Relaxed surfaces of Dy2Cr2Fe12Al3 (R-3m)

Miller indices refer to the conventional cell with roughly a = 8.5 Å, c = 12.5 Å. A slab's termination, or an adsorbate's site, needn't be the most stable one. Unless it was free, the lattice is the bulk crystal's, which may come from another functional.

A (10-10) slab (15 Al, 10 Cr, 10 Dy and 60 Fe atoms, net moment 142.1 μB), relaxed in r2SCAN:
95
Lattice="8.5576 0 0 0 12.5268 0 0 0 27.7245" pbc="T T F"
Al 2.215 10.556 7.64
Fe 2.072 6.141 7.672
Fe 6.476 6.131 7.686
Al 8.556 2.019 8.713
Fe 8.549 6.556 8.806
Fe 1.757 8.352 8.798
Fe 6.798 8.372 8.804
Dy 4.224 0.167 8.947
Dy 4.277 4.116 8.924
Cr 4.37 9.455 8.925
Fe 0.042 10.251 8.933
Fe 7.242 12.369 8.907
Cr 4.273 7.132 8.979
Fe 1.3 12.426 9.007
Fe 1.212 4.221 9.137
Fe 7.345 4.206 9.15
Fe 6.429 1.94 10.046
Fe 2.103 1.979 10.078
Fe 6.413 10.508 10.123
Al 2.094 6.302 10.159
Al 6.448 6.294 10.159
Fe 2.141 10.499 10.155
Fe 4.276 2.196 11.193
Fe 2.992 8.347 11.204
Fe 5.611 8.353 11.225
Cr 8.556 3.079 11.328
Fe 2.648 4.199 11.343
Fe 5.905 4.19 11.344
Cr 8.553 5.326 11.43
Fe 4.274 6.135 11.427
Dy 0.001 8.525 11.368
Fe 2.923 0.003 11.494
Al 4.275 10.454 11.466
Dy 8.538 12.286 11.477
Fe 5.61 12.525 11.473
Al 2.204 2.091 12.599
Al 6.352 2.081 12.588
Fe 2.166 6.385 12.639
Fe 6.382 6.371 12.638
Fe 2.1 10.343 12.635
Fe 6.452 10.346 12.634
Fe 1.337 4.182 13.66
Fe 7.214 4.176 13.667
Cr 4.275 0.899 13.84
Fe 8.553 2.024 13.799
Dy 4.279 4.318 13.84
Fe 1.752 0 13.862
Fe 6.797 0 13.862
Al 8.552 6.263 13.862
Dy 4.279 8.209 13.885
Fe 8.553 10.503 13.926
Cr 4.275 11.628 13.885
Fe 1.337 8.345 14.064
Fe 7.214 8.351 14.058
Fe 2.1 2.184 15.089
Fe 6.452 2.181 15.09
Fe 2.166 6.142 15.085
Fe 6.382 6.155 15.086
Al 2.204 10.436 15.125
Al 6.352 10.446 15.137
Dy 8.538 0.241 16.248
Fe 2.923 12.524 16.23
Fe 5.61 0.001 16.251
Al 4.275 2.073 16.258
Fe 4.274 6.392 16.297
Cr 8.553 7.201 16.295
Dy 0.001 4.002 16.356
Fe 2.648 8.328 16.381
Fe 5.905 8.336 16.38
Cr 8.556 9.447 16.396
Fe 2.992 4.18 16.521
Fe 5.611 4.174 16.499
Fe 4.276 10.331 16.531
Fe 2.141 2.028 17.57
Fe 6.413 2.019 17.601
Al 2.094 6.224 17.565
Al 6.448 6.233 17.565
Fe 2.103 10.548 17.647
Fe 6.429 10.587 17.679
Fe 1.212 8.305 18.588
Fe 7.345 8.32 18.574
Fe 1.3 0.101 18.718
Cr 4.273 5.394 18.746
Fe 7.242 0.157 18.818
Fe 0.042 2.276 18.792
Cr 4.37 3.072 18.8
Dy 4.277 8.411 18.801
Dy 4.224 12.359 18.778
Fe 1.757 4.175 18.926
Fe 6.798 4.155 18.921
Fe 8.549 5.971 18.918
Al 8.556 10.508 19.011
Fe 6.476 6.396 20.039
Al 2.215 1.971 20.084
Fe 2.072 6.385 20.053
